Relaxed surfaces of CsSc5Hf2Te12 (C2/m)

Miller indices refer to the conventional cell with roughly a = 7.1 Å, b = 12.3 Å, c = 16.3 Å, beta = 98.3°. A slab's termination, or an adsorbate's site, needn't be the most stable one. Unless it was free, the lattice is the bulk crystal's, which may come from another functional.

A (001) slab (2 Cs, 4 Hf, 10 Sc and 24 Te atoms), relaxed in r2SCAN+rVV10:
40
Lattice="7.1049 0 0 -0.0627 12.2696 0 0 0 32.4307" pbc="T T F"
Cs 4.723 8.204 8.478
Te 3.518 2.058 11.138
Te -0.013 4.086 11.137
Te 3.494 6.079 11.135
Te 7.024 12.246 11.095
Te 0.001 8.193 11.184
Te 3.505 10.257 11.187
Sc 2.323 0.036 12.799
Sc 5.9 2.033 12.772
Hf 2.321 4.049 12.752
Sc 5.878 6.108 12.805
Sc 2.377 8.147 12.831
Hf 5.899 10.274 12.759
Te 1.158 2.074 14.546
Te 4.665 4.069 14.534
Te 1.166 6.096 14.536
Te 4.733 8.191 14.535
Te 1.107 10.224 14.539
Te 4.679 12.234 14.537
Sc 0 0 16.215
Sc 3.521 6.135 16.215
Te 2.363 0.036 17.894
Te 5.936 2.045 17.892
Te 2.309 4.079 17.896
Te 5.876 6.174 17.894
Te 2.377 8.201 17.897
Te 5.884 10.196 17.884
Sc 4.665 4.122 19.599
Sc 1.164 6.162 19.626
Sc 4.719 12.234 19.632
Hf 1.143 1.995 19.672
Hf 4.721 8.221 19.679
Sc 1.143 10.237 19.659
Te 3.537 2.013 21.243
Te 7.041 4.077 21.247
Te 0.018 0.024 21.336
Te 3.548 6.191 21.296
Te 7.055 8.183 21.294
Te 3.524 10.212 21.293
Cs 2.319 4.065 23.953

A (13-3) slab (4 Cs, 8 Hf, 20 Sc and 48 Te atoms), relaxed in r2SCAN+rVV10 with the first 40 atoms held:
80
Lattice="12.2698 0 0 4.0969 18.6541 0 0 0 26.5387" pbc="T T F"
Te 14.325 12.488 11.247
Te 6.14 12.493 11.254
Te 10.291 12.469 11.303
Sc 8.221 14.498 11.425
Sc 4.101 14.524 11.469
Hf 12.286 14.471 11.464
Te 6.158 16.625 11.608
Te 10.274 16.602 11.569
Te 14.307 16.603 11.565
Sc 0 0 11.741
Cs 8.183 9.327 11.741
Te 10.209 2.029 11.874
Te 2.06 2.051 11.917
Te 6.093 2.052 11.913
Sc 12.265 4.13 12.013
Hf 4.081 4.183 12.018
Sc 8.146 4.156 12.057
Te 2.042 6.166 12.235
Te 6.076 6.185 12.179
Te 10.227 6.161 12.228
Te 8.171 14.299 14.303
Te 12.256 14.303 14.311
Te 4.137 14.279 14.359
Hf 6.133 16.281 14.52
Sc 10.218 16.335 14.525
Sc 14.338 16.309 14.481
Te 4.121 18.412 14.626
Te 8.154 18.413 14.622
Te 12.274 18.435 14.665
Sc 6.117 1.81 14.798
Cs 14.3 11.137 14.798
Te 4.056 3.839 14.931
Te 8.177 3.861 14.974
Te 12.21 3.862 14.969
Sc 6.112 5.94 15.07
Sc 1.993 5.966 15.114
Hf 10.198 5.994 15.075
Te 12.193 7.995 15.236
Te 4.074 7.971 15.285
Te 8.159 7.976 15.292
Te 12.343 11.147 7.517
Te 8.163 11.063 7.734
Te 4.161 10.86 7.881
Te 4.187 0.369 8.334
Te 8.178 0.37 8.362
Sc 14.423 12.766 8.425
Hf 6.074 12.703 8.521
Sc 10.275 12.755 8.457
Te 4.188 14.844 8.503
Te 8.217 14.916 8.49
Te 12.295 14.961 8.572
Cs 1.801 7.919 8.707
Te 12.23 0.248 8.839
Sc 10.215 16.942 8.813
Te 12.243 4.213 9.012
Sc 2.072 2.189 9.122
Sc 6.164 2.273 9.097
Te 8.236 4.291 9.114
Hf 10.189 2.222 9.158
Te 4.072 4.302 9.151
Te 6.141 16.162 17.387
Te 14.248 16.173 17.425
Sc 4.05 18.192 17.441
Hf 12.294 18.242 17.381
Sc 8.141 18.276 17.417
Te 10.241 16.251 17.526
Te 6.156 1.562 17.7
Sc 12.269 3.522 17.726
Cs 8.413 12.545 17.831
Te 1.997 5.549 18.048
Te 10.189 5.503 17.966
Te 6.026 5.62 18.036
Hf 4.139 7.762 18.018
Sc 8.061 7.698 18.113
Sc 12.208 7.71 18.082
Te 1.929 1.441 18.205
Te 10.208 1.44 18.177
Te 6.053 9.605 18.658
Te 14.32 9.401 18.805
Te 10.14 9.317 19.022

A (101) slab (4 Cs, 8 Hf, 20 Sc and 48 Te atoms), relaxed in r2SCAN+rVV10 with the first 40 atoms held:
80
Lattice="12.3241 0 0 0 18.5841 0 0 0 26.5942" pbc="T T F"
Te 6.162 9.775 11.245
Te 2.059 9.702 11.28
Te 10.265 9.702 11.28
Sc 4.138 7.707 11.447
Sc 8.187 7.707 11.447
Hf 0 7.739 11.48
Te 2.028 5.622 11.575
Te 6.162 5.594 11.617
Te 10.296 5.622 11.575
Sc 0 3.565 11.77
Cs 0 12.857 11.77
Te 6.162 1.537 11.923
Te 2.028 1.508 11.965
Te 10.296 1.508 11.965
Hf 0 17.976 12.06
Sc 4.138 18.008 12.092
Sc 8.187 18.008 12.092
Te 6.162 15.94 12.295
Te 2.059 16.013 12.259
Te 10.265 16.013 12.259
Te 4.103 7.919 14.335
Te 8.221 7.919 14.335
Te 0 7.992 14.299
Sc 2.024 5.924 14.502
Sc 10.3 5.924 14.502
Hf 6.162 5.956 14.534
Te 4.134 3.84 14.629
Te 8.19 3.84 14.629
Te 0 3.811 14.671
Sc 6.162 1.783 14.824
Cs 6.162 11.075 14.824
Te 0 18.338 14.977
Te 4.134 18.31 15.019
Te 8.19 18.31 15.019
Sc 2.024 16.225 15.147
Hf 6.162 16.193 15.114
Sc 10.3 16.225 15.147
Te 0 14.157 15.35
Te 4.103 14.23 15.314
Te 8.221 14.23 15.314
Te 4.139 11.043 7.57
Te 8.185 11.043 7.57
Te 0 11.397 7.98
Te 4.213 3.134 8.355
Te 8.111 3.134 8.355
Te 4.153 7.257 8.496
Te 8.171 7.257 8.496
Hf 6.162 9.427 8.499
Sc 1.933 9.488 8.471
Sc 10.391 9.488 8.471
Te 0 7.353 8.602
Cs 6.162 14.188 8.751
Te 0 3.296 8.887
Sc 6.162 5.257 8.852
Te 4.128 17.851 9.134
Te 8.196 17.851 9.134
Sc 2.047 1.326 9.178
Hf 6.162 1.269 9.207
Sc 10.277 1.326 9.178
Te 0 17.853 9.195
Sc 4.115 4.022 17.416
Sc 8.209 4.022 17.416
Hf 0 4.079 17.387
Te 6.162 6.079 17.399
Te 2.034 6.081 17.46
Te 10.29 6.081 17.46
Sc 0 0.091 17.743
Te 6.162 2.052 17.707
Cs 0 9.744 17.843
Te 6.162 16.579 17.992
Sc 4.229 14.444 18.123
Sc 8.095 14.444 18.123
Hf 0 14.505 18.096
Te 2.009 16.675 18.098
Te 10.315 16.675 18.098
Te 1.949 2.214 18.239
Te 10.375 2.214 18.239
Te 6.162 12.535 18.614
Te 2.023 12.889 19.024
Te 10.301 12.889 19.024

A (13-2) slab (4 Cs, 8 Hf, 20 Sc and 48 Te atoms), relaxed in r2SCAN+rVV10 with the first 27 atoms held:
80
Lattice="12.2698 0 0 -2.0198 17.119 0 0 0 29.6248" pbc="T T F"
Te 2.037 16.368 12.647
Te 6.158 16.381 12.693
Te 10.274 16.366 12.651
Sc 6.117 1.235 13.186
Te -0.06 3.224 13.721
Te 4.056 3.208 13.679
Te 8.177 3.222 13.725
Sc 6.112 5.25 14.191
Sc 1.993 5.268 14.239
Hf 10.198 5.302 14.206
Te -0.077 7.243 14.722
Te 4.074 7.211 14.765
Te 8.159 7.214 14.773
Cs 2.03 10.412 14.851
Te -0.013 13.614 14.938
Te 8.171 13.611 14.929
Te 4.137 13.582 14.981
Hf 6.133 15.523 15.497
Sc 2.068 15.557 15.464
Sc 10.218 15.575 15.512
Te 2.024 0.498 16.024
Te 6.14 0.482 15.981
Te 10.174 0.484 15.978
Sc -0.036 2.471 16.517
Te 10.173 4.443 17.01
Te 2.023 4.457 17.056
Te 6.057 4.459 17.052
Te 0.066 11.977 7.451
Te 8.158 11.506 7.979
Te 4.112 11.22 8.219
Sc 10.259 13.14 8.908
Sc 2.163 13.164 8.865
Hf 6.058 12.931 9.09
Te 4.238 15.125 9.279
Te 8.194 15.201 9.317
Te 0.031 15.29 9.411
Cs 1.011 9.092 9.601
Te 2.022 2.157 9.906
Te 10.293 2.165 9.88
Sc 12.217 0.036 9.999
Te 6.097 1.949 10.35
Hf 4.06 3.803 11.025
Sc 8.191 3.826 10.993
Sc 0.006 3.875 10.988
Te 6.074 5.811 11.201
Cs 8.006 9.115 11.17
Te 2.096 5.863 11.32
Te 10.22 5.898 11.351
Te 2.029 12.36 11.609
Te 10.301 12.313 11.654
Te 6.142 12.312 11.78
Hf 0.021 14.291 12.136
Sc 8.221 14.316 12.128
Sc 4.103 14.368 12.126
Sc -0.038 6.476 17.623
Sc 8.104 6.499 17.632
Hf 4.04 6.552 17.611
Te 10.157 8.512 17.971
Te 2.031 8.471 18.054
Te 6.049 8.488 18.066
Te 1.969 14.902 18.33
Te 6.118 14.92 18.295
Te 10.238 14.981 18.459
Sc 4.026 16.899 18.724
Hf 0.028 16.956 18.668
Sc 8.133 16.99 18.71
Cs 8.207 11.665 19.126
Te -0.003 1.725 19.325
Sc 6.117 3.655 19.704
Te 4.04 1.514 19.788
Te 8.031 1.495 19.817
Te 4.005 5.519 20.301
Te 8.137 5.543 20.37
Te -0.123 5.688 20.426
Hf 10.314 7.844 20.669
Sc 6.047 7.642 20.828
Sc 1.915 7.767 20.816
Te -0.09 9.612 21.501
Te 8.197 9.051 21.981
Te 4.016 8.992 22.101

A (201) slab (4 Cs, 8 Hf, 20 Sc and 48 Te atoms), relaxed in r2SCAN+rVV10 with the first 27 atoms held:
80
Lattice="12.3241 0 0 6.1621 17.0768 0 0 0 29.6422" pbc="T T F"
Te 4.134 0.781 12.616
Te 8.19 0.781 12.616
Te 12.324 0.761 12.663
Sc 12.324 15.869 13.176
Te 6.162 13.901 13.69
Te 10.296 13.88 13.736
Te 14.352 13.88 13.736
Hf 12.324 11.815 14.208
Sc 8.187 11.852 14.234
Sc 16.462 11.852 14.234
Cs 12.324 6.727 14.838
Te 6.162 9.854 14.804
Te 10.265 9.919 14.756
Te 14.383 9.919 14.756
Te 2.059 3.535 14.921
Te 10.265 3.535 14.921
Te 6.162 3.601 14.873
Sc 4.138 1.602 15.442
Sc 8.187 1.602 15.442
Hf 12.324 1.639 15.469
Te 8.19 16.651 15.941
Te 16.458 16.651 15.941
Te 12.324 16.63 15.987
Sc 6.162 14.662 16.501
Te 12.324 12.693 17.014
Te 8.19 12.673 17.06
Te 16.458 12.673 17.06
Te 2.016 5.315 7.636
Te 10.308 5.315 7.636
Te 6.162 5.838 8.053
Hf 12.324 3.909 8.895
Sc 4.22 4.073 8.92
Sc 8.104 4.073 8.92
Cs 12.324 8.192 9.031
Te 2.033 1.822 9.288
Te 10.291 1.822 9.288
Te 6.162 1.983 9.355
Te 8.1 14.857 9.86
Te 16.548 14.857 9.86
Sc 6.162 17.026 10.01
Te 12.324 15.133 10.367
Sc 10.265 13.273 11.018
Sc 14.384 13.273 11.018
Hf 6.162 13.176 11.06
Te 4.102 11.217 11.302
Te 8.222 11.217 11.302
Cs 6.162 7.957 11.354
Te 12.324 11.239 11.36
Te 12.324 4.816 11.514
Te 4.072 4.781 11.666
Te 8.252 4.781 11.666
Sc 2.062 2.789 12.097
Hf 6.162 2.84 12.085
Sc 10.262 2.789 12.097
Sc 10.274 10.652 17.619
Sc 14.374 10.652 17.619
Hf 6.162 10.612 17.653
Te 4.081 8.68 18.024
Te 8.243 8.68 18.024
Te 12.324 8.645 18.116
Te 4.114 2.249 18.324
Te 8.21 2.249 18.324
Te 12.324 2.261 18.262
Hf 6.162 0.275 18.622
Sc 2.04 0.23 18.659
Sc 10.284 0.23 18.659
Cs 6.162 5.51 18.654
Te 6.162 15.42 19.293
Sc 12.324 13.503 19.678
Te 10.373 15.686 19.792
Te 14.276 15.686 19.792
Te 6.162 11.52 20.314
Te 10.307 11.632 20.385
Te 14.341 11.632 20.385
Sc 4.192 9.418 20.791
Sc 8.132 9.418 20.791
Hf 12.324 9.466 20.769
Te 6.162 7.746 21.761
Te 10.299 8.099 21.98
Te 14.349 8.099 21.98
